Relaxed structures from a DFT study of an adlayer of CHC on Si-terminated TaSi2(10-12)

They can include metastable forms and reference structures, such as a clean host or a free molecule. Learned potentials proposed many of the starting structures, and made any amorphous part.

A slab (C36H18Si60Ta27), relaxed in rev-vdW-DF2 with the first 45 atoms held:
141
Lattice="14.3049 0 0 -4.6427 10.6756 0 0 0 25" pbc="T T F"
Si 10.787 1.638 6
Si 6.519 2.264 6.038
Si -0.298 5.197 6
Si 9.74 5.822 6.038
Si 2.923 8.755 6
Si -1.344 9.381 6.038
Si 13.721 0.529 6.488
Si 2.636 4.087 6.488
Si 5.857 7.646 6.488
Ta 8.317 0.564 6.88
Si 4.068 1.101 6.86
Ta 11.538 4.123 6.88
Si 7.289 4.66 6.86
Ta 0.454 7.681 6.88
Si 10.509 8.218 6.86
Ta 0.257 3.004 7.31
Ta 3.478 6.563 7.31
Ta 6.698 10.121 7.31
Ta 1.67 0.107 7.74
Ta 4.891 3.665 7.74
Ta 8.112 7.224 7.74
Si 9.069 3.049 7.759
Si -2.015 6.607 7.759
Si 1.205 10.166 7.759
Si 12.182 1.921 8.132
Si 1.098 5.48 8.132
Si 4.319 9.038 8.132
Si 6.761 2.045 8.581
Si 2.493 2.671 8.62
Si 9.981 5.604 8.581
Si 5.714 6.229 8.62
Si -1.103 9.162 8.581
Si 8.935 9.788 8.62
Si 9.695 0.936 9.069
Si -1.389 4.494 9.069
Si 1.831 8.053 9.069
Si 0.042 1.508 9.442
Si 3.263 5.067 9.442
Si 6.483 8.625 9.442
Ta 4.291 0.971 9.461
Ta 7.512 4.53 9.461
Ta 10.733 8.088 9.461
Ta 10.536 3.411 9.891
Ta -0.548 6.97 9.891
Ta 2.672 10.528 9.891
Ta 11.937 0.555 10.341
Ta 0.875 4.089 10.319
Si 8.289 7.025 10.328
Ta 4.086 7.636 10.304
Si -2.814 10.553 10.308
Si 5.08 3.478 10.352
Si 11.402 5.901 10.697
Si 0.258 9.442 10.732
Si 8.17 2.277 10.757
Si 2.798 2.467 11.101
Si 6.021 6.052 11.134
Si 9.197 9.611 11.128
Si 12.811 3.14 11.225
Si 1.75 6.632 11.197
Si 4.971 10.157 11.157
Si 5.746 1.367 11.521
Si 8.923 4.874 11.46
Si -2.227 8.414 11.704
Ta 0.39 1.434 12.043
Ta 3.594 4.867 12.047
Si 2.465 8.946 11.968
Si 10.441 1.871 12.134
Si -0.783 5.559 12.112
Ta 6.859 8.482 12.055
Ta 3.118 0.232 12.467
Ta 6.537 3.907 12.506
Ta 9.71 7.396 12.503
Ta 11.029 4.512 12.776
Si 4.653 7.566 12.838
Ta 0.077 8.048 12.845
Si 12.507 0.479 12.89
Ta 7.948 0.739 12.86
Si 1.219 4.435 12.927
C 8.846 4.389 13.349
C 5.885 1.322 13.448
Si -3.84 9.775 13.403
Si 7.378 6.236 13.54
Si 3.429 2.673 13.649
C 0.699 2.872 13.767
C -1.643 5.695 13.829
C 1.931 9.118 13.762
C 9.74 1.599 13.857
C 5.098 4.906 13.883
C 9.31 5.705 13.923
C 4.253 6.084 13.854
C 8.39 8.54 13.945
C 7.472 9.658 13.891
C 1.718 1.85 13.976
C 6.716 2.352 14.155
Si -1.082 2.829 14.249
C -0.824 9.796 14.191
Si 8.578 2.903 14.373
Si 2.493 6.2 14.374
Si -2.513 7.3 14.353
Si 5.706 9.458 14.384
C 9.432 0.348 14.518
C 1.772 7.887 14.512
Si 0.869 10.49 14.498
C -1.777 4.509 14.609
H 5 4.343 14.82
C -1.148 8.558 14.773
H 1.616 1.226 14.87
H 8.308 7.991 14.9
H 9.472 5.709 15.009
H 6.424 2.41 15.217
C -3.897 9.958 15.235
C 7.061 6.16 15.348
C 3.955 2.557 15.412
H 8.978 0.433 15.52
H 1.42 8.003 15.55
H 12.079 4.585 15.611
C 12.687 1.813 15.661
H -0.71 8.274 15.745
C 1.89 5.294 15.837
C 5.164 8.57 15.884
C 11.209 6.862 16.072
C 6.103 0.007 16.228
C 8.741 3.18 16.17
C 6.937 5.942 16.54
C -3.908 10.029 16.452
C 12.184 1.165 16.561
C 4.132 2.415 16.61
C 1.32 4.688 16.726
C 4.506 8.17 16.827
C 10.839 6.586 17.2
H 11.75 0.559 17.331
C 9.013 3.237 17.354
C 1.902 10.648 17.362
H 0.827 4.127 17.496
H -3.91 10.08 17.521
H 6.803 5.777 17.589
H 3.95 7.758 17.646
H 4.31 2.287 17.658
H 10.498 6.355 18.188
H 9.249 3.309 18.396
H 2.296 10.644 18.358

A slab (C36H18Si60Ta27), relaxed in rev-vdW-DF2 with the first 45 atoms held:
141
Lattice="14.3049 0 0 -4.6427 10.6756 0 0 0 25" pbc="T T F"
Si 10.787 1.638 6
Si 6.519 2.264 6.038
Si -0.298 5.197 6
Si 9.74 5.822 6.038
Si 2.923 8.755 6
Si -1.344 9.381 6.038
Si 13.721 0.529 6.488
Si 2.636 4.087 6.488
Si 5.857 7.646 6.488
Ta 8.317 0.564 6.88
Si 4.068 1.101 6.86
Ta 11.538 4.123 6.88
Si 7.289 4.66 6.86
Ta 0.454 7.681 6.88
Si 10.509 8.218 6.86
Ta 0.257 3.004 7.31
Ta 3.478 6.563 7.31
Ta 6.698 10.121 7.31
Ta 1.67 0.107 7.74
Ta 4.891 3.665 7.74
Ta 8.112 7.224 7.74
Si 9.069 3.049 7.759
Si -2.015 6.607 7.759
Si 1.205 10.166 7.759
Si 12.182 1.921 8.132
Si 1.098 5.48 8.132
Si 4.319 9.038 8.132
Si 6.761 2.045 8.581
Si 2.493 2.671 8.62
Si 9.981 5.604 8.581
Si 5.714 6.229 8.62
Si -1.103 9.162 8.581
Si 8.935 9.788 8.62
Si 9.695 0.936 9.069
Si -1.389 4.494 9.069
Si 1.831 8.053 9.069
Si 0.042 1.508 9.442
Si 3.263 5.067 9.442
Si 6.483 8.625 9.442
Ta 4.291 0.971 9.461
Ta 7.512 4.53 9.461
Ta 10.733 8.088 9.461
Ta 10.536 3.411 9.891
Ta -0.548 6.97 9.891
Ta 2.672 10.528 9.891
Ta 11.956 0.533 10.291
Si 5.082 3.423 10.322
Ta 0.865 4.097 10.317
Si 8.269 6.99 10.301
Si -2.787 10.521 10.34
Ta 4.08 7.708 10.393
Si 8.176 2.347 10.691
Si 11.357 5.884 10.725
Si 0.273 9.41 10.761
Si 2.756 2.454 11.119
Si 5.976 6.044 11.091
Si 9.215 9.606 11.065
Si 12.826 3.091 11.208
Si 1.753 6.662 11.23
Si 4.961 10.237 11.233
Si 5.652 1.256 11.702
Si 8.884 4.887 11.653
Si -2.293 8.384 11.683
Ta 0.377 1.316 12.022
Si 10.414 2.008 12.039
Ta 3.634 4.913 12.047
Si -0.775 5.428 12.005
Ta 6.864 8.47 12.01
Si 2.424 9.024 12.149
Ta 9.594 7.413 12.435
Ta 3.217 0.225 12.514
Ta 6.473 3.81 12.496
Ta 7.987 1.023 12.84
Si 1.412 4.009 12.824
Si 12.368 0.74 12.858
Ta 11.143 4.493 12.868
Ta -0.042 7.919 12.858
Si 4.584 7.762 13.093
Si 4.163 2.58 13.4
Si 6.935 6.211 13.541
Si 10.031 9.772 13.566
C 9.662 2.358 13.737
C 1.022 2.525 13.833
C -1.324 5.533 13.807
C 4.192 6.099 13.841
C 7.213 9.885 13.763
C 6.232 0.946 13.919
C 1.856 1.347 13.883
C 5.177 5.057 13.928
C 1.757 8.775 13.906
C 8.276 8.873 13.874
C 6.288 2.341 14.118
C 10.411 6.4 14.134
Si 8.652 3.921 14.236
C -0.846 9.698 14.218
Si -0.752 2.587 14.321
Si 2.42 5.906 14.324
C -1.502 4.258 14.494
C 1.544 7.504 14.519
C 9.53 1.229 14.628
C 4.477 8.801 14.609
C 9.946 5.235 14.747
Si 5.695 10.27 14.715
H 1.749 0.793 14.829
Si -2.193 6.931 14.78
H 8.238 8.277 14.794
Si 0.891 10.185 14.755
H 5.115 4.479 14.864
C -1.157 8.498 14.867
C 3.901 2.554 15.228
H 6.307 2.645 15.174
C 7.097 6.489 15.357
C -3.835 9.624 15.354
H -1.841 4.328 15.538
H 8.978 1.417 15.561
H 1.192 7.537 15.562
C 13.026 1.671 15.811
H 10.294 4.949 15.754
C 1.895 4.999 15.818
H -0.671 8.322 15.845
C 4.872 9.054 15.839
C 8.19 3.481 16.003
C 3.8 2.325 16.421
C -2.086 6.438 16.57
C 7.17 6.666 16.561
C -3.703 9.422 16.551
C 1.171 10.175 16.569
C 12.539 1.1 16.77
C 1.287 4.546 16.77
H 4.844 8.578 16.821
C 7.913 3.271 17.171
H 3.687 2.147 17.471
H 12.137 0.584 17.619
H 0.766 4.109 17.599
H 7.268 6.789 17.621
H -3.536 9.241 17.593
C -2.084 6.151 17.754
C 1.358 10.08 17.768
H 7.647 3.076 18.19
H -2.079 5.892 18.793
H 1.528 10.002 18.823

A slab (C36H18Si60Ta27), relaxed in rev-vdW-DF2 with the first 45 atoms held:
141
Lattice="14.3049 0 0 -4.6427 10.6756 0 0 0 25" pbc="T T F"
Si 10.787 1.638 6
Si 6.519 2.264 6.038
Si -0.298 5.197 6
Si 9.74 5.822 6.038
Si 2.923 8.755 6
Si -1.344 9.381 6.038
Si 13.721 0.529 6.488
Si 2.636 4.087 6.488
Si 5.857 7.646 6.488
Ta 8.317 0.564 6.88
Si 4.068 1.101 6.86
Ta 11.538 4.123 6.88
Si 7.289 4.66 6.86
Ta 0.454 7.681 6.88
Si 10.509 8.218 6.86
Ta 0.257 3.004 7.31
Ta 3.478 6.563 7.31
Ta 6.698 10.121 7.31
Ta 1.67 0.107 7.74
Ta 4.891 3.665 7.74
Ta 8.112 7.224 7.74
Si 9.069 3.049 7.759
Si -2.015 6.607 7.759
Si 1.205 10.166 7.759
Si 12.182 1.921 8.132
Si 1.098 5.48 8.132
Si 4.319 9.038 8.132
Si 6.761 2.045 8.581
Si 2.493 2.671 8.62
Si 9.981 5.604 8.581
Si 5.714 6.229 8.62
Si -1.103 9.162 8.581
Si 8.935 9.788 8.62
Si 9.695 0.936 9.069
Si -1.389 4.494 9.069
Si 1.831 8.053 9.069
Si 0.042 1.508 9.442
Si 3.263 5.067 9.442
Si 6.483 8.625 9.442
Ta 4.291 0.971 9.461
Ta 7.512 4.53 9.461
Ta 10.733 8.088 9.461
Ta 10.536 3.411 9.891
Ta -0.548 6.97 9.891
Ta 2.672 10.528 9.891
Ta 0.833 4.091 10.298
Si 8.302 7.022 10.309
Ta 11.949 0.514 10.363
Si 5.088 3.443 10.427
Ta 4.114 7.602 10.358
Si -2.789 10.555 10.354
Si 11.44 5.905 10.723
Si 0.28 9.455 10.658
Si 8.141 2.308 10.758
Si 6.11 6.06 11.133
Si 9.246 9.57 11.075
Si 2.771 2.518 11.165
Si 12.801 3.081 11.185
Si 1.745 6.6 11.176
Si 4.955 10.162 11.227
Si 8.909 4.91 11.532
Si 5.614 1.249 11.583
Si -2.195 8.409 11.62
Si 2.454 9.008 11.907
Ta 0.306 1.284 12.035
Ta 6.82 8.458 11.997
Si 10.287 1.874 12.241
Ta 3.632 4.925 12.321
Si -0.672 5.519 12.274
Ta 9.843 7.388 12.419
Ta 3.216 0.367 12.566
Ta 6.595 3.889 12.634
Ta 7.765 0.746 12.804
Si 1.258 3.955 12.817
Ta 11.075 4.486 12.765
Ta 0.078 8.176 12.836
Si 4.433 7.416 12.919
Si 12.286 0.63 12.992
C 6.589 6.229 13.125
C 8.99 4.406 13.421
Si 4.389 2.407 13.623
C 5.338 5.667 13.643
Si 9.861 9.698 13.642
C 8.263 8.533 13.748
C 1.988 9.463 13.703
C 1.702 1.34 13.912
C 0.836 2.496 13.859
Si 1.95 6.475 13.894
C 9.422 1.593 13.966
C -1.559 5.276 13.956
C 9.446 5.737 13.98
C -0.728 9.589 14.04
C 7.263 9.661 13.974
C 6.288 2.161 14.157
C 3.467 4.078 14.218
Si 5.25 9.295 14.184
Si 7.924 6.798 14.317
C -3.272 7.943 14.311
Si -0.943 2.423 14.428
Si -1.623 7.058 14.544
C 1.846 8.268 14.464
C 9.248 0.311 14.575
C 12.466 4.031 14.613
Si 8.78 3.132 14.748
H 5.246 5.598 14.736
C 4.182 0.029 14.794
Si 6.029 0.337 14.776
H 1.58 0.759 14.844
C 6.939 3.184 14.927
H 9.933 5.684 14.973
H 7.218 9.939 15.046
C -3.519 9.048 15.069
C 3.641 3.268 15.201
C 1.468 5.644 15.456
H 1.619 8.312 15.54
H 8.881 0.323 15.613
H 3.568 0.382 15.634
H 12 4.107 15.606
H 6.39 3.765 15.68
C 5.035 8.45 15.804
C 13.233 1.398 15.947
H -2.998 9.382 15.971
C 7.58 6.482 16.088
H 3.401 3.004 16.224
C 9.631 3.517 16.333
C -1.291 7.252 16.347
C 1.107 5.031 16.445
C 6.642 0.248 16.491
C 4.605 7.9 16.803
C 13.109 0.625 16.882
H 0.748 4.505 17.308
C 7.578 6.194 17.27
C 10.16 3.653 17.421
C -1.15 7.521 17.527
C 6.966 0.199 17.663
H 4.248 7.381 17.671
H 8.361 10.618 17.703
H 7.561 5.937 18.31
H 10.649 3.79 18.365
H -0.997 7.74 18.564
H 7.28 0.156 18.687
